Computed properties of MgCd3Hf4Bi4 (Amm2)

This crystal was derived from MgHfBi (I4/mmm; itself a constructed crystal) by replacing 75% of the Mg by Cd in an ordered pattern.

How was it computed?
We optimised the atoms and lattice with plane-wave r2SCAN in VASP, keeping the symmetry. For comparison we relaxed it with PBEsol (VASP) and the machine-learned potential PET-OMat-S.

Computing times, on virtual CPUs of a shared Intel Xeon server
Method | k-points | One run
r2SCAN (VASP) | 5×6×6 | 3.5 min on 6 CPUs
PBEsol (VASP) | 5×6×6 | 3.9 min on 2 CPUs
PET-OMat-S | n/a | under 1 s on 1 CPU
One run is the wall time to compute the 12-atom cell from scratch, at fixed geometry with those k-points, plus any analysis of its bands, orbitals and charges, which differs between methods.

The density of states is a broadened average over interpolated bands, and can be 20% or more from the value at the Fermi level itself. The k-mesh alone can make changes of about 3% in the density of states, so its trend here is hardly resolved.

Where are the atoms?
{"space_group": "Amm2 (No. 38)", "abc_angstrom": [6.304, 6.33, 14.82], "angles": [90, 90, 90], "sites": [["Cd", "2a", 0, 0, 0.1433], ["Cd", "2b", 0.5, 0, 0.6445], ["Mg", "2b", 0.5, 0, 0.3489], ["Cd", "2a", 0, 0, 0.8582], ["Hf", "8f", 0.2505, 0.2516, 0.0005], ["Bi", "2a", 0, 0, 0.3513], ["Bi", "2b", 0.5, 0, 0.852], ["Bi", "2b", 0.5, 0, 0.149], ["Bi", "2a", 0, 0, 0.6509]]}

What does the calculation predict?
Formation energy (eV/atom): r2SCAN gives −0.174, PBEsol gives −0.167, PET-OMat-S gives −0.112
Volume per atom (Å³): r2SCAN gives 24.64, PBEsol gives 23.95, PET-OMat-S gives 25.30
Bulk modulus (GPa): PET-OMat-S gives 61
Density of states within 0.4 eV of E_F (states/eV per atom): r2SCAN gives 0.44, PBEsol gives 0.47

It has no band gap in r2SCAN, and the states at the Fermi level are mainly Hf d.

What is known of its stability?
At 0 K, PET-OMat-S finds no imaginary vibration in a supercell of 48 atoms.